Relaxed structures from a DFT study of Si2Cl6 adsorbed on Ni/Si-terminated NiSi(010) (axes b < a < c)

They can include metastable forms and reference structures, such as a clean host or a free molecule. Learned potentials proposed many of the starting structures, and made any amorphous part.

A slab (Cl6Ni40Si42), relaxed in rev-vdW-DF2 with the first 32 atoms held:
88
Lattice="11.2008 0 0 -5.6004 10.3126 0 0 0 25" pbc="T T F"
Ni 1.742 0.04 6
Ni 7.342 0.04 6
Si -0.473 0.931 6
Si 5.128 0.931 6
Ni 1.058 2.618 6
Ni 6.659 2.618 6
Si 3.273 3.509 6
Si 8.873 3.509 6
Ni 1.742 5.196 6
Ni 7.343 5.196 6
Si -0.473 6.087 6
Si 5.128 6.087 6
Ni 1.058 7.774 6
Ni 6.659 7.774 6
Si -2.328 8.666 6
Si 3.273 8.666 6
Si 2.328 1.647 7.682
Si 7.928 1.647 7.682
Ni -1.058 2.538 7.682
Ni 4.542 2.538 7.682
Si 0.473 4.225 7.682
Si 6.073 4.225 7.682
Ni -1.742 5.117 7.682
Ni 3.858 5.117 7.682
Si -3.273 6.803 7.682
Si 2.328 6.803 7.682
Ni -1.058 7.695 7.682
Ni 4.542 7.695 7.682
Si 0.473 9.382 7.682
Si 6.073 9.382 7.682
Ni -1.742 10.273 7.682
Ni 3.858 10.273 7.682
Si 5.14 0.942 9.348
Si 5.143 6.093 9.347
Si -2.336 8.67 9.348
Si 3.261 8.676 9.345
Ni 1.747 0.05 9.353
Ni 7.346 0.051 9.358
Si -0.463 0.941 9.351
Ni 1.058 2.631 9.359
Ni 6.661 2.633 9.36
Si 3.265 3.516 9.35
Si 8.869 3.52 9.356
Ni 1.743 5.205 9.357
Ni 7.348 5.205 9.36
Si -0.464 6.093 9.353
Ni 1.055 7.787 9.355
Ni 6.66 7.786 9.357
Si 2.341 1.644 11.041
Si 7.927 1.637 11.05
Ni -1.075 2.546 11.031
Ni 4.528 2.546 11.026
Si 0.471 4.219 11.046
Si 6.064 4.225 11.049
Ni -1.722 5.13 11.042
Ni 3.874 5.128 11.014
Si -3.269 6.798 11.05
Si 2.335 6.803 11.04
Ni -1.076 7.701 11.025
Ni 4.525 7.705 11.008
Si 0.464 9.373 11.039
Si 6.07 9.375 11.033
Ni -1.725 10.278 11.014
Ni 3.877 10.282 11.028
Ni 1.749 0.07 12.579
Ni 7.334 0.064 12.584
Si -0.374 0.91 12.641
Ni 6.648 2.649 12.592
Ni 1.071 2.652 12.585
Si 8.775 3.495 12.639
Ni 1.75 5.232 12.583
Ni 7.32 5.239 12.6
Ni 1.069 7.814 12.588
Ni 6.654 7.816 12.581
Si 5.196 0.9 12.664
Si 3.203 3.491 12.674
Si -0.379 6.082 12.661
Si 5.177 6.089 12.662
Si -2.403 8.646 12.674
Si 3.204 8.643 12.669
Cl 7.933 5.914 15.663
Cl 8.822 0.964 15.816
Cl 5.835 3.303 15.818
Cl -0.288 3.588 15.82
Si 7.451 4.207 16.703
Si 9.3 2.727 16.753
Cl 6.947 4.734 18.616
Cl 9.797 2.326 18.698

A slab (Cl6Ni40Si42), relaxed in rev-vdW-DF2 with the first 32 atoms held:
88
Lattice="11.2008 0 0 -5.6004 10.3126 0 0 0 25" pbc="T T F"
Ni 1.742 0.04 6
Ni 7.342 0.04 6
Si -0.473 0.931 6
Si 5.128 0.931 6
Ni 1.058 2.618 6
Ni 6.659 2.618 6
Si 3.273 3.509 6
Si 8.873 3.509 6
Ni 1.742 5.196 6
Ni 7.343 5.196 6
Si -0.473 6.087 6
Si 5.128 6.087 6
Ni 1.058 7.774 6
Ni 6.659 7.774 6
Si -2.328 8.666 6
Si 3.273 8.666 6
Si 2.328 1.647 7.682
Si 7.928 1.647 7.682
Ni -1.058 2.538 7.682
Ni 4.542 2.538 7.682
Si 0.473 4.225 7.682
Si 6.073 4.225 7.682
Ni -1.742 5.117 7.682
Ni 3.858 5.117 7.682
Si -3.273 6.803 7.682
Si 2.328 6.803 7.682
Ni -1.058 7.695 7.682
Ni 4.542 7.695 7.682
Si 0.473 9.382 7.682
Si 6.073 9.382 7.682
Ni -1.742 10.273 7.682
Ni 3.858 10.273 7.682
Si -0.46 0.936 9.346
Si 5.143 0.942 9.345
Si 8.864 3.52 9.348
Si -0.461 6.095 9.349
Si -2.339 8.671 9.348
Ni 1.745 0.048 9.357
Ni 7.349 0.049 9.353
Ni 1.057 2.632 9.354
Ni 6.659 2.634 9.358
Si 3.268 3.518 9.352
Ni 1.747 5.205 9.359
Ni 7.344 5.208 9.36
Si 5.136 6.099 9.355
Ni 1.061 7.787 9.357
Ni 6.658 7.787 9.361
Si 3.268 8.67 9.354
Si 2.329 1.641 11.036
Si 7.938 1.64 11.04
Ni -1.074 2.541 11.012
Ni 4.525 2.545 11.031
Si 0.458 4.223 11.038
Si 6.075 4.214 11.048
Ni -1.727 5.127 11.025
Ni 3.877 5.127 11.032
Si 2.329 6.798 11.049
Ni -1.073 7.704 11.014
Ni 4.524 7.705 11.043
Si 0.466 9.382 11.037
Si 6.068 9.375 11.047
Ni -1.722 10.287 11.01
Ni 3.877 10.281 11.022
Si -3.264 6.804 11.052
Ni 1.743 0.078 12.58
Ni 7.333 0.077 12.587
Ni 6.669 2.644 12.584
Ni 1.048 2.65 12.579
Si 3.17 3.486 12.643
Ni 1.726 5.229 12.585
Ni 7.353 5.224 12.592
Si 5.227 6.076 12.633
Ni 1.048 7.813 12.583
Ni 6.68 7.82 12.601
Si -0.403 0.915 12.668
Si 5.199 0.911 12.667
Si 8.807 3.474 12.67
Si -0.406 6.073 12.67
Si -2.378 8.665 12.665
Si 3.178 8.657 12.667
Cl 6.039 8.488 15.648
Cl 5.162 3.54 15.797
Cl -3.056 5.886 15.824
Cl 3.058 6.154 15.817
Si 4.677 5.296 16.743
Si 6.52 6.785 16.698
Cl 7.01 7.321 18.611
Cl 4.188 4.883 18.687

A slab (Cl6Ni40Si42), relaxed in rev-vdW-DF2 with the first 32 atoms held:
88
Lattice="11.2008 0 0 -5.6004 10.3126 0 0 0 25" pbc="T T F"
Ni 1.742 0.04 6
Ni 7.342 0.04 6
Si -0.473 0.931 6
Si 5.128 0.931 6
Ni 1.058 2.618 6
Ni 6.659 2.618 6
Si 3.273 3.509 6
Si 8.873 3.509 6
Ni 1.742 5.196 6
Ni 7.343 5.196 6
Si -0.473 6.087 6
Si 5.128 6.087 6
Ni 1.058 7.774 6
Ni 6.659 7.774 6
Si -2.328 8.666 6
Si 3.273 8.666 6
Si 2.328 1.647 7.682
Si 7.928 1.647 7.682
Ni -1.058 2.538 7.682
Ni 4.542 2.538 7.682
Si 0.473 4.225 7.682
Si 6.073 4.225 7.682
Ni -1.742 5.117 7.682
Ni 3.858 5.117 7.682
Si -3.273 6.803 7.682
Si 2.328 6.803 7.682
Ni -1.058 7.695 7.682
Ni 4.542 7.695 7.682
Si 0.473 9.382 7.682
Si 6.073 9.382 7.682
Ni -1.742 10.273 7.682
Ni 3.858 10.273 7.682
Si 3.263 3.516 9.35
Si -0.458 6.092 9.345
Si 5.14 6.099 9.347
Si -2.338 8.677 9.347
Ni 7.347 0.049 9.356
Ni 1.745 0.051 9.358
Si -0.464 0.942 9.354
Si 5.139 0.939 9.35
Ni 1.057 2.631 9.362
Ni 6.66 2.631 9.359
Si 8.868 3.515 9.355
Ni 1.745 5.205 9.36
Ni 7.348 5.206 9.356
Ni 1.059 7.788 9.352
Ni 6.658 7.79 9.356
Si 3.267 8.673 9.351
Si 2.339 1.643 11.049
Si 7.93 1.636 11.047
Ni -1.077 2.548 11.042
Ni 4.525 2.547 11.019
Si 0.466 4.221 11.047
Si 6.06 4.228 11.037
Ni -1.723 5.131 11.025
Ni 3.874 5.132 11.015
Si -3.267 6.801 11.04
Si 2.331 6.806 11.041
Ni -1.072 7.699 11.006
Ni 4.525 7.703 11.03
Si 0.465 9.376 11.037
Si 6.075 9.37 11.047
Ni -1.723 10.281 11.027
Ni 3.877 10.28 11.027
Ni 1.755 0.066 12.59
Ni 7.332 0.069 12.584
Si -0.376 0.912 12.636
Ni 1.073 2.658 12.591
Ni 6.647 2.656 12.576
Si 8.769 3.506 12.647
Ni 1.742 5.236 12.58
Ni 7.327 5.239 12.584
Ni 1.056 7.814 12.588
Ni 6.668 7.804 12.592
Si 5.201 0.913 12.668
Si 3.21 3.504 12.669
Si -0.397 6.082 12.663
Si 5.192 6.072 12.672
Si -2.389 8.627 12.665
Si 3.188 8.645 12.669
Cl 0.119 3.484 15.718
Cl 2.593 0.626 15.756
Cl 8.78 1.301 15.847
Cl 5.659 8.744 15.848
Si 0.876 0.085 16.747
Si -0.667 1.882 16.738
Cl -1.06 2.461 18.662
Cl -4.244 9.928 18.681

A slab (Cl6Ni40Si42), relaxed in rev-vdW-DF2 with the first 32 atoms held:
88
Lattice="11.2008 0 0 -5.6004 10.3126 0 0 0 25" pbc="T T F"
Ni 1.742 0.04 6
Ni 7.342 0.04 6
Si -0.473 0.931 6
Si 5.128 0.931 6
Ni 1.058 2.618 6
Ni 6.659 2.618 6
Si 3.273 3.509 6
Si 8.873 3.509 6
Ni 1.742 5.196 6
Ni 7.343 5.196 6
Si -0.473 6.087 6
Si 5.128 6.087 6
Ni 1.058 7.774 6
Ni 6.659 7.774 6
Si -2.328 8.666 6
Si 3.273 8.666 6
Si 2.328 1.647 7.682
Si 7.928 1.647 7.682
Ni -1.058 2.538 7.682
Ni 4.542 2.538 7.682
Si 0.473 4.225 7.682
Si 6.073 4.225 7.682
Ni -1.742 5.117 7.682
Ni 3.858 5.117 7.682
Si -3.273 6.803 7.682
Si 2.328 6.803 7.682
Ni -1.058 7.695 7.682
Ni 4.542 7.695 7.682
Si 0.473 9.382 7.682
Si 6.073 9.382 7.682
Ni -1.742 10.273 7.682
Ni 3.858 10.273 7.682
Si 8.864 3.516 9.35
Si -0.46 6.099 9.347
Si 5.143 6.091 9.345
Si 3.262 8.677 9.347
Ni 1.747 0.049 9.356
Ni 7.345 0.052 9.359
Si -0.461 0.939 9.35
Si 5.137 0.942 9.354
Ni 1.06 2.631 9.359
Ni 6.658 2.631 9.362
Si 3.268 3.514 9.355
Ni 1.747 5.205 9.355
Ni 7.346 5.205 9.359
Ni 1.057 7.789 9.356
Ni 6.659 7.787 9.352
Si -2.333 8.672 9.351
Si 2.33 1.637 11.047
Si 7.94 1.645 11.049
Ni -1.074 2.547 11.019
Ni 4.523 2.548 11.043
Si 0.461 4.228 11.037
Si 6.067 4.22 11.048
Ni -1.726 5.131 11.015
Ni 3.877 5.13 11.024
Si -3.27 6.804 11.042
Si 2.333 6.8 11.039
Ni -1.075 7.702 11.031
Ni 4.529 7.698 11.003
Si 0.475 9.368 11.047
Si 6.065 9.375 11.036
Ni -1.723 10.28 11.028
Ni 3.878 10.281 11.026
Ni 1.732 0.068 12.583
Ni 7.357 0.065 12.587
Si 5.228 0.912 12.632
Ni 1.048 2.657 12.577
Ni 6.675 2.658 12.593
Ni 1.728 5.238 12.585
Ni 7.342 5.236 12.581
Ni 1.07 7.803 12.593
Ni 6.655 7.813 12.588
Si -0.398 0.913 12.666
Si 3.171 3.506 12.651
Si 8.812 3.505 12.67
Si -0.407 6.071 12.671
Si 5.201 6.081 12.665
Si -2.414 8.644 12.669
Si 3.213 8.625 12.662
Cl 8.25 0.589 15.739
Cl 5.763 3.432 15.723
Cl 3.233 1.236 15.839
Cl 0.129 8.689 15.824
Si 6.539 0.03 16.729
Si 4.986 1.819 16.732
Cl 4.592 2.379 18.661
Cl 1.427 9.864 18.658

A slab (Cl6Ni40Si42), relaxed in rev-vdW-DF2 with the first 32 atoms held:
88
Lattice="11.2008 0 0 -5.6004 10.3126 0 0 0 25" pbc="T T F"
Ni 1.742 0.04 6
Ni 7.342 0.04 6
Si -0.473 0.931 6
Si 5.128 0.931 6
Ni 1.058 2.618 6
Ni 6.659 2.618 6
Si 3.273 3.509 6
Si 8.873 3.509 6
Ni 1.742 5.196 6
Ni 7.343 5.196 6
Si -0.473 6.087 6
Si 5.128 6.087 6
Ni 1.058 7.774 6
Ni 6.659 7.774 6
Si -2.328 8.666 6
Si 3.273 8.666 6
Si 2.328 1.647 7.682
Si 7.928 1.647 7.682
Ni -1.058 2.538 7.682
Ni 4.542 2.538 7.682
Si 0.473 4.225 7.682
Si 6.073 4.225 7.682
Ni -1.742 5.117 7.682
Ni 3.858 5.117 7.682
Si -3.273 6.803 7.682
Si 2.328 6.803 7.682
Ni -1.058 7.695 7.682
Ni 4.542 7.695 7.682
Si 0.473 9.382 7.682
Si 6.073 9.382 7.682
Ni -1.742 10.273 7.682
Ni 3.858 10.273 7.682
Si -0.459 0.938 9.348
Si 3.263 3.512 9.346
Si 8.865 3.52 9.348
Si 5.142 6.099 9.346
Ni 1.747 0.049 9.361
Ni 7.345 0.049 9.359
Si 5.137 0.938 9.354
Ni 1.059 2.63 9.358
Ni 6.658 2.631 9.357
Ni 1.746 5.205 9.351
Ni 7.347 5.207 9.357
Si -0.463 6.095 9.35
Ni 1.057 7.787 9.356
Ni 6.661 7.789 9.36
Si -2.332 8.675 9.355
Si 3.265 8.672 9.351
Si 2.333 1.644 11.05
Si 7.942 1.65 11.039
Ni -1.071 2.549 11.013
Ni 4.525 2.549 11.026
Si 0.471 4.224 11.039
Si 6.068 4.22 11.038
Ni -1.723 5.126 11.03
Ni 3.873 5.122 11.005
Si 2.336 6.798 11.039
Ni -1.075 7.698 11.028
Ni 4.525 7.699 11.026
Si 0.471 9.37 11.044
Si 6.061 9.378 11.046
Ni -1.722 10.286 11.042
Ni 3.877 10.284 11.018
Si -3.275 6.791 11.05
Ni 1.726 0.078 12.589
Ni 7.354 0.074 12.575
Si 5.231 0.93 12.643
Ni 1.057 2.659 12.584
Ni 6.674 2.662 12.586
Ni 1.746 5.231 12.586
Ni 7.332 5.221 12.592
Ni 1.07 7.804 12.583
Ni 6.644 7.803 12.591
Si -2.427 8.645 12.637
Si -0.412 0.928 12.667
Si 3.197 3.497 12.673
Si 8.81 3.489 12.673
Si -0.385 6.068 12.663
Si 5.188 6.051 12.657
Si 3.2 8.644 12.674
Cl 5.83 8.286 15.745
Cl 2.705 0.829 15.753
Cl -2.848 6.078 15.802
Cl -0.36 8.949 15.81
Si -3.653 7.725 16.724
Si -2.103 9.517 16.731
Cl 7.071 7.233 18.652
Cl -1.686 10.053 18.662
